Relaxed structures: I4/m Ti5Te4(110) on Fm-3m BaS(100)

6 cells of Ti5Te4(110) on 8 of BaS(100), with [1-1-3] along [011]; the film is strained by +2.3% and −0.9% in the plane and −0.3% along its normal. The learned potential PET-MAD placed the film on the substrate, for up to three pairs of terminations. DFT then relaxed up to 6 Å on each side of the interface, with the rest of the substrate held and the rest of the film rigid, and the same atoms of each slab alone.

The interface (48 Ba, 48 S, 48 Te and 60 Ti atoms), relaxed in r2SCAN+rVV10:
204
Lattice="-9.034 0 0 -4.517 -18.068 0 0 0 44.8" pbc="T T F"
S -13.549 -18.066 6.942
S -9.032 -18.066 6.942
Ba -11.289 -15.809 6.936
Ba -6.772 -15.809 6.936
S -9.032 -13.549 6.942
S -4.515 -13.549 6.942
Ba -11.289 -11.292 6.936
Ba -6.772 -11.292 6.936
S -9.032 -9.032 6.942
S -4.515 -9.032 6.942
Ba -6.772 -6.775 6.936
Ba -2.255 -6.775 6.936
S -9.032 -4.515 6.942
S -4.515 -4.515 6.942
Ba -6.772 -2.258 6.936
Ba -2.255 -2.258 6.936
Ba -13.547 -18.064 10.076
Ba -9.03 -18.064 10.076
S -11.291 -15.804 10.067
S -6.774 -15.804 10.067
Ba -9.03 -13.547 10.076
Ba -4.513 -13.547 10.076
S -11.291 -11.287 10.067
S -6.774 -11.287 10.067
Ba -9.03 -9.03 10.076
Ba -4.513 -9.03 10.076
S -6.774 -6.77 10.067
S -2.257 -6.77 10.067
Ba -9.03 -4.513 10.076
Ba -4.513 -4.513 10.076
S -6.774 -2.253 10.067
S -2.257 -2.253 10.067
Ba -11.293 -15.81 13.284
Ba -6.776 -15.81 13.284
S -9.034 -13.551 13.284
S -4.517 -13.551 13.284
Ba -11.293 -11.293 13.284
Ba -6.775 -11.293 13.284
S -9.034 -9.034 13.284
S -4.517 -9.034 13.284
Ba -6.776 -6.776 13.284
Ba -2.259 -6.776 13.284
S -9.034 -4.517 13.284
S -4.517 -4.517 13.284
Ba -6.775 -2.259 13.284
Ba -2.259 -2.259 13.284
S -4.517 0 13.284
S 0 0 13.284
S -11.293 -15.81 16.478
S -6.776 -15.81 16.478
Ba -9.034 -13.551 16.478
Ba -4.517 -13.551 16.478
S -11.293 -11.293 16.478
S -6.775 -11.293 16.478
Ba -9.034 -9.034 16.478
Ba -4.517 -9.034 16.478
S -6.776 -6.776 16.478
S -2.259 -6.776 16.478
Ba -9.034 -4.517 16.478
Ba -4.517 -4.517 16.478
S -6.775 -2.259 16.478
S -2.259 -2.259 16.478
Ba -4.517 0 16.478
Ba 0 0 16.478
Ba -11.298 -15.808 19.597
Ba -2.251 -2.269 19.601
S -4.503 -0.006 19.566
S 0 0 19.648
Ba -6.761 -15.814 19.66
S -9.052 -13.52 19.689
S -4.496 -13.514 19.703
Ba -11.287 -11.3 19.707
Ba -6.785 -11.288 19.691
Ba -6.764 -6.78 19.727
Ba -2.278 -6.784 19.703
S -9.005 -4.573 19.665
S -4.543 -4.547 19.738
Ba -6.774 -2.264 19.659
S -9.044 -9.027 19.805
S -4.519 -9.049 19.804
S -11.242 -15.853 22.595
S -2.195 -2.165 22.62
Ba -4.516 -0.024 22.646
S -6.815 -11.28 22.728
Ba -13.474 -18.066 22.843
S -6.789 -15.869 22.803
S -2.318 -6.832 22.765
Ba -9.092 -4.447 22.781
S -6.794 -2.288 22.758
Ba -4.562 -13.68 22.891
Ba -8.973 -13.631 22.862
Ba -4.568 -9.056 23.009
Ba -4.439 -4.405 23.005
Ba -9.095 -9.033 23.067
S -6.727 -6.605 23.385
S -11.254 -11.474 23.454
Te -11.706 -14.888 25.896
Ti -11.362 -12.068 25.914
Ti -6.804 -6.358 25.908
Te -5.053 -12.03 25.998
Te -7.211 -9.108 26.005
Te -9.539 -6.001 25.969
Te -2.724 -3.009 25.996
Te -5.055 -0.047 26.042
Ti -2.339 -0.275 26.511
Ti -9.046 -15.449 26.562
Te -8.678 -12.616 26.622
Te -6.367 -3.667 26.628
Ti -9.079 -3.27 26.567
Ti -4.548 -9.379 26.73
Te -4.149 -6.605 26.672
Te -8.634 -0.532 26.712
Te -6.348 -15.618 26.756
Te -10.862 -9.539 26.763
Ti -11.289 -16.89 27.858
Ti -4.443 -14.028 27.897
Ti -6.757 -11.023 27.935
Ti -8.954 -7.962 27.883
Ti -2.24 -4.993 27.909
Ti -4.505 -2.06 27.913
Ti -8.263 -17.134 28.424
Ti -10.604 -13.948 28.357
Ti -3.647 -11.219 28.385
Ti -6.135 -7.908 28.374
Ti -8.194 -5.149 28.351
Ti -1.53 -2.031 28.426
Ti -7.659 -14.138 28.744
Ti -7.596 -2.217 28.723
Ti -5.3 -17.19 28.799
Ti -9.809 -11.208 28.754
Ti -3.128 -8.149 28.777
Ti -5.329 -5.142 28.755
Te -12.442 -15.549 29.946
Te -5.684 -12.571 29.931
Te -7.934 -9.539 29.934
Te -10.195 -6.538 29.917
Te -5.714 -0.513 29.882
Te -3.419 -3.544 29.958
Ti -9.75 -15.847 30.526
Ti -12.008 -12.836 30.526
Ti -5.233 -9.825 30.526
Ti -7.491 -6.813 30.526
Ti -9.75 -3.802 30.526
Ti -2.974 -0.79 30.526
Te -7.003 -16.111 30.741
Te -9.261 -13.1 30.741
Te -11.52 -10.088 30.741
Te -4.744 -7.077 30.741
Te -7.003 -4.066 30.741
Te -9.261 -1.054 30.741
Te -10.651 -16.552 33.059
Te -3.876 -13.541 33.059
Te -6.134 -10.53 33.059
Te -8.393 -7.518 33.059
Te -1.617 -4.507 33.059
Te -3.876 -1.496 33.059
Ti -7.907 -16.817 33.275
Ti -10.165 -13.805 33.275
Ti -3.39 -10.794 33.275
Ti -5.648 -7.783 33.275
Ti -7.907 -4.771 33.275
Ti -1.131 -1.76 33.275
Te -5.183 -17.081 33.875
Te -7.441 -14.07 33.875
Te -9.7 -11.058 33.875
Te -2.924 -8.047 33.875
Te -5.183 -5.036 33.875
Te -7.441 -2.024 33.875
Ti -12.294 -15.445 35.031
Ti -5.518 -12.434 35.031
Ti -7.777 -9.422 35.031
Ti -10.035 -6.411 35.031
Ti -3.26 -3.4 35.031
Ti -5.518 -0.388 35.031
Ti -9.363 -15.555 35.409
Ti -11.622 -12.543 35.409
Ti -4.846 -9.532 35.409
Ti -7.105 -6.521 35.409
Ti -9.363 -3.509 35.409
Ti -2.588 -0.498 35.409
Ti -6.439 -15.677 35.93
Ti -8.697 -12.666 35.93
Ti -10.956 -9.655 35.93
Ti -4.18 -6.643 35.93
Ti -6.438 -3.632 35.93
Ti -8.697 -0.621 35.93
Te -11.297 -17.052 37.099
Te -4.522 -14.041 37.099
Te -6.78 -11.029 37.099
Te -9.039 -8.018 37.099
Te -2.263 -5.007 37.099
Te -4.522 -1.995 37.099
Ti -8.565 -17.32 37.349
Ti -10.823 -14.309 37.349
Ti -4.048 -11.297 37.349
Ti -6.306 -8.286 37.349
Ti -8.565 -5.275 37.349
Ti -1.789 -2.263 37.349
Te -5.876 -17.623 37.891
Te -8.134 -14.611 37.891
Te -10.393 -11.6 37.891
Te -3.617 -8.589 37.891
Te -5.876 -5.577 37.891
Te -8.134 -2.566 37.891

The strained slab of I4/m Ti5Te4(110) alone (48 Te and 60 Ti atoms), relaxed in r2SCAN+rVV10:
108
Lattice="-9.034 0 0 -4.517 -18.068 0 0 0 25.6" pbc="T T F"
Te -9.494 -18.039 6.821
Te -11.753 -15.028 6.821
Te -4.977 -12.017 6.821
Te -7.236 -9.005 6.821
Te -9.494 -5.994 6.821
Te -2.719 -2.983 6.821
Ti -9.069 -15.34 7.395
Ti -11.327 -12.329 7.395
Ti -4.552 -9.318 7.395
Ti -6.81 -6.306 7.395
Ti -9.069 -3.295 7.395
Ti -2.293 -0.284 7.395
Te -6.353 -15.618 7.593
Te -8.611 -12.607 7.593
Te -10.87 -9.595 7.593
Te -4.094 -6.584 7.593
Te -6.353 -3.573 7.593
Te -8.611 -0.561 7.593
Ti -11.238 -17.014 8.759
Ti -4.463 -14.003 8.759
Ti -6.721 -10.992 8.759
Ti -8.98 -7.98 8.759
Ti -2.204 -4.969 8.759
Ti -4.463 -1.958 8.759
Ti -8.265 -17.096 9.293
Ti -10.524 -14.084 9.293
Ti -3.748 -11.073 9.293
Ti -6.007 -8.062 9.293
Ti -8.265 -5.05 9.293
Ti -1.49 -2.039 9.293
Ti -5.33 -17.204 9.657
Ti -7.588 -14.192 9.657
Ti -9.847 -11.181 9.657
Ti -3.071 -8.17 9.657
Ti -5.33 -5.158 9.657
Ti -7.588 -2.147 9.657
Te -12.448 -15.573 10.802
Te -5.673 -12.562 10.802
Te -7.931 -9.551 10.802
Te -10.19 -6.539 10.802
Te -3.414 -3.528 10.802
Te -5.673 -0.517 10.802
Ti -9.738 -15.848 11.425
Ti -11.997 -12.837 11.425
Ti -5.221 -9.826 11.425
Ti -7.48 -6.814 11.425
Ti -9.738 -3.803 11.425
Ti -2.963 -0.792 11.425
Te -6.991 -16.113 11.64
Te -9.25 -13.101 11.64
Te -11.508 -10.09 11.64
Te -4.733 -7.079 11.64
Te -6.991 -4.067 11.64
Te -9.25 -1.056 11.64
Te -10.64 -16.554 13.958
Te -3.864 -13.542 13.958
Te -6.123 -10.531 13.958
Te -8.381 -7.52 13.958
Te -1.606 -4.508 13.958
Te -3.864 -1.497 13.958
Ti -7.895 -16.818 14.174
Ti -10.154 -13.807 14.174
Ti -3.378 -10.795 14.174
Ti -5.637 -7.784 14.174
Ti -7.895 -4.773 14.174
Ti -1.12 -1.761 14.174
Te -5.171 -17.082 14.774
Te -7.43 -14.071 14.774
Te -9.688 -11.06 14.774
Te -2.913 -8.048 14.774
Te -5.171 -5.037 14.774
Te -7.43 -2.026 14.774
Ti -12.282 -15.446 15.93
Ti -5.507 -12.435 15.93
Ti -7.765 -9.424 15.93
Ti -10.024 -6.412 15.93
Ti -3.248 -3.401 15.93
Ti -5.507 -0.39 15.93
Ti -9.352 -15.556 16.308
Ti -11.61 -12.545 16.308
Ti -4.835 -9.533 16.308
Ti -7.093 -6.522 16.308
Ti -9.352 -3.511 16.308
Ti -2.576 -0.499 16.308
Ti -6.427 -15.679 16.829
Ti -8.686 -12.667 16.829
Ti -10.944 -9.656 16.829
Ti -4.169 -6.644 16.829
Ti -6.427 -3.633 16.829
Ti -8.686 -0.622 16.829
Te -11.286 -17.053 17.998
Te -4.51 -14.042 17.998
Te -6.769 -11.031 17.998
Te -9.027 -8.019 17.998
Te -2.252 -5.008 17.998
Te -4.51 -1.997 17.998
Ti -8.553 -17.321 18.248
Ti -10.812 -14.31 18.248
Ti -4.036 -11.299 18.248
Ti -6.295 -8.287 18.248
Ti -8.553 -5.276 18.248
Ti -1.778 -2.264 18.248
Te -5.864 -17.624 18.79
Te -8.123 -14.613 18.79
Te -10.381 -11.601 18.79
Te -3.606 -8.59 18.79
Te -5.864 -5.579 18.79
Te -8.123 -2.568 18.79
